Relaxed crystal structures

La5P4Se (Immm), relaxed in r2SCAN+rVV10:
{"group": "Immm", "cell": {"a": 4.276, "b": 6.05, "c": 21.428}, "sites": [["La", "2a", 0, 0, 0], ["La", "4i", 0, 0, 0.1996], ["La", "4i", 0, 0, 0.3942], ["P", "4j", 0.5, 0, 0.0988], ["P", "4j", 0.5, 0, 0.2998], ["Se", "2d", 0.5, 0, 0.5]]}

ThPSe (P4/nmm), relaxed in r2SCAN+rVV10:
{"group": "P4/nmm", "origin": 2, "cell": {"a": 4.067, "c": 8.399}, "sites": [["P", "2a", 0.75, 0.25, 0], ["Th", "2c", 0.25, 0.25, 0.2522], ["Se", "2c", 0.25, 0.25, 0.6306]]}

ZrPSe (P4/nmm), relaxed in r2SCAN+rVV10:
{"group": "P4/nmm", "origin": 2, "cell": {"a": 3.583, "c": 9.144}, "sites": [["P", "2a", 0.75, 0.25, 0], ["Zr", "2c", 0.25, 0.25, 0.2166], ["Se", "2c", 0.25, 0.25, 0.6526]]}

ZrPS (P4/nmm), relaxed in r2SCAN+rVV10:
{"group": "P4/nmm", "origin": 2, "cell": {"a": 3.601, "c": 7.808}, "sites": [["P", "2a", 0.75, 0.25, 0], ["Zr", "2c", 0.25, 0.25, 0.2567], ["S", "2c", 0.25, 0.25, 0.6248]]}

Zr4P5Se3 (P4mm), relaxed in r2SCAN+rVV10:
{"group": "P4mm", "cell": {"a": 5.175, "c": 8.028}, "sites": [["P", "4d", 0.2475, 0.2475, 0], ["Zr", "1a", 0, 0, 0.2536], ["Zr", "1b", 0.5, 0.5, 0.2447], ["Zr", "2c", 0.5, 0, 0.7485], ["P", "1a", 0, 0, 0.6259], ["Se", "1b", 0.5, 0.5, 0.6244], ["Se", "2c", 0.5, 0, 0.3782]]}

Zr8P9Se7 (P4mm), relaxed in r2SCAN+rVV10:
{"group": "P4mm", "cell": {"a": 7.338, "c": 8.092}, "sites": [["P", "4e", 0.2472, 0, 0.0042], ["P", "4f", 0.2482, 0.5, 0], ["Zr", "1a", 0, 0, 0.2547], ["Zr", "1b", 0.5, 0.5, 0.2429], ["Zr", "2c", 0.5, 0, 0.2452], ["Zr", "4d", 0.244, 0.244, 0.7556], ["P", "1a", 0, 0, 0.6302], ["Se", "1b", 0.5, 0.5, 0.6296], ["Se", "2c", 0.5, 0, 0.6277], ["Se", "4d", 0.2501, 0.2501, 0.3776]]}

ZrPSe (I4/mmm), relaxed in r2SCAN+rVV10:
{"group": "I4/mmm", "cell": {"a": 3.702, "c": 16.039}, "sites": [["Zr", "4e", 0, 0, 0.1223], ["P", "4c", 0, 0.5, 0], ["Se", "4e", 0, 0, 0.3101]]}

NbPSe (Immm), relaxed in r2SCAN+rVV10:
{"group": "Immm", "cell": {"a": 3.498, "b": 12.396, "c": 4.825}, "sites": [["Nb", "4g", 0, 0.1161, 0], ["P", "4j", 0.5, 0, 0.2637], ["Se", "4h", 0, 0.2128, 0.5]]}

Hf8P9Se7 (P4mm), relaxed in r2SCAN+rVV10:
{"group": "P4mm", "cell": {"a": 7.297, "c": 7.994}, "sites": [["P", "4e", 0.2473, 0, 0.004], ["P", "4f", 0.2477, 0.5, -0.0012], ["Hf", "1a", 0, 0, 0.2538], ["Hf", "1b", 0.5, 0.5, 0.2393], ["Hf", "2c", 0.5, 0, 0.2428], ["Hf", "4d", 0.2433, 0.2433, 0.7566], ["P", "1a", 0, 0, 0.629], ["Se", "1b", 0.5, 0.5, 0.63], ["Se", "2c", 0.5, 0, 0.6275], ["Se", "4d", 0.2505, 0.2505, 0.3762]]}

Zr12P13Se11 (Pmm2), relaxed in r2SCAN+rVV10:
{"group": "Pmm2", "cell": {"a": 7.333, "b": 11.006, "c": 8.145}, "sites": [["P", "2e", 0.2449, 0, 0.0044], ["P", "4i", 0.2504, 0.3318, 0.0005], ["P", "2g", 0, 0.1623, 0.004], ["P", "1b", 0, 0.5, 0.0013], ["P", "2h", 0.5, 0.1665, -0.0002], ["P", "1d", 0.5, 0.5, 0.0014], ["Zr", "1a", 0, 0, 0.2555], ["Zr", "1c", 0.5, 0, 0.2422], ["Zr", "2g", 0, 0.3322, 0.2421], ["Zr", "2h", 0.5, 0.3334, 0.2425], ["Zr", "4i", 0.2436, 0.162, 0.7567], ["Zr", "2f", 0.2513, 0.5, 0.7601], ["P", "1a", 0, 0, 0.6305], ["Se", "1c", 0.5, 0, 0.6291], ["Se", "2g", 0, 0.3335, 0.6293], ["Se", "2h", 0.5, 0.3324, 0.6296], ["Se", "4i", 0.2507, 0.1668, 0.3768], ["Se", "2f", 0.2492, 0.5, 0.3735]]}

Zr12P13Se11 (Pmm2), no spin, relaxed in r2SCAN+rVV10:
{"group": "Pmm2", "cell": {"a": 7.172, "b": 10.746, "c": 8.976}, "sites": [["P", "2e", 0.2494, 0, 0.003], ["P", "4i", 0.2496, 0.3323, 0.001], ["P", "2g", 0, 0.1656, 0.0022], ["P", "1b", 0, 0.5, 0.0009], ["P", "2h", 0.5, 0.1659, 0], ["P", "1d", 0.5, 0.5, 0.0008], ["Zr", "1a", 0, 0, 0.2251], ["Zr", "1c", 0.5, 0, 0.2229], ["Zr", "2g", 0, 0.3331, 0.2223], ["Zr", "2h", 0.5, 0.3328, 0.2214], ["Zr", "4i", 0.2446, 0.1628, 0.7779], ["Zr", "2f", 0.2505, 0.5, 0.7802], ["P", "1a", 0, 0, 0.6637], ["Se", "1c", 0.5, 0, 0.649], ["Se", "2g", 0, 0.334, 0.6492], ["Se", "2h", 0.5, 0.3328, 0.6497], ["Se", "4i", 0.2498, 0.1667, 0.3549], ["Se", "2f", 0.2502, 0.5, 0.3526]]}

Zr12P13Se11 (Pmm2), relaxed in r2SCAN:
{"group": "Pmm2", "cell": {"a": 7.162, "b": 10.742, "c": 9.384}, "sites": [["P", "2e", 0.2498, 0, 0.0044], ["P", "4i", 0.2497, 0.3325, 0.0024], ["P", "2g", 0, 0.1659, 0.004], ["P", "1b", 0, 0.5, 0.0028], ["P", "2h", 0.5, 0.1661, 0.0021], ["P", "1d", 0.5, 0.5, 0.0026], ["Zr", "1a", 0, 0, 0.2167], ["Zr", "1c", 0.5, 0, 0.2153], ["Zr", "2g", 0, 0.3333, 0.2147], ["Zr", "2h", 0.5, 0.333, 0.2139], ["Zr", "4i", 0.2448, 0.1628, 0.7891], ["Zr", "2f", 0.2505, 0.5, 0.7907], ["P", "1a", 0, 0, 0.6797], ["Se", "1c", 0.5, 0, 0.6628], ["Se", "2g", 0, 0.334, 0.6629], ["Se", "2h", 0.5, 0.3329, 0.6631], ["Se", "4i", 0.25, 0.1668, 0.3441], ["Se", "2f", 0.2503, 0.5, 0.3424]]}

Zr12P13Se11 (Pmm2), relaxed in r2SCAN+rVV10:
{"group": "Pmm2", "cell": {"a": 7.366, "b": 11.143, "c": 8.008}, "sites": [["P", "2e", 0.2603, 0, 0.005], ["P", "4i", 0.2354, 0.3173, 0.0005], ["P", "2g", 0, 0.1707, 0.0027], ["P", "1b", 0, 0.5, 0.0079], ["P", "2h", 0.5, 0.1564, 0], ["Se", "1d", 0.5, 0.5, 0.0071], ["Zr", "1a", 0, 0, 0.2503], ["Zr", "1c", 0.5, 0, 0.2628], ["Zr", "2g", 0, 0.334, 0.2542], ["Zr", "2h", 0.5, 0.3212, 0.2434], ["Zr", "4i", 0.2504, 0.1564, 0.747], ["Zr", "2f", 0.2428, 0.5, 0.7626], ["P", "1a", 0, 0, 0.6262], ["P", "1c", 0.5, 0, 0.6254], ["Se", "2g", 0, 0.3339, 0.6264], ["Se", "2h", 0.5, 0.3337, 0.6321], ["Se", "4i", 0.2476, 0.1653, 0.382], ["Se", "2f", 0.257, 0.5, 0.3714]]}

Zr12P13Se11 (Pmm2), relaxed in r2SCAN+rVV10:
{"group": "Pmm2", "cell": {"a": 10.709, "b": 5.029, "c": 12.771}, "sites": [["Zr", "1a", 0, 0, 0.121], ["Zr", "1a", 0, 0, 0.8655], ["Zr", "2e", 0.3335, 0, 0.1174], ["Zr", "2e", 0.333, 0, 0.8643], ["Zr", "1d", 0.5, 0.5, 0.3631], ["Zr", "1d", 0.5, 0.5, 0.617], ["Zr", "2f", 0.1638, 0.5, 0.3619], ["Zr", "2f", 0.1665, 0.5, 0.6168], ["P", "2h", 0.5, 0.2731, -0.0095], ["P", "4i", 0.1658, 0.2737, -0.0077], ["P", "2g", 0, 0.2263, 0.4908], ["P", "4i", 0.3331, 0.2267, 0.4901], ["P", "1b", 0, 0.5, 0.2028], ["Se", "1b", 0, 0.5, 0.7801], ["Se", "2f", 0.3312, 0.5, 0.2011], ["Se", "2f", 0.333, 0.5, 0.7799], ["Se", "1c", 0.5, 0, 0.2792], ["Se", "1c", 0.5, 0, 0.7017], ["Se", "2e", 0.1671, 0, 0.2795], ["Se", "2e", 0.1664, 0, 0.7019]]}
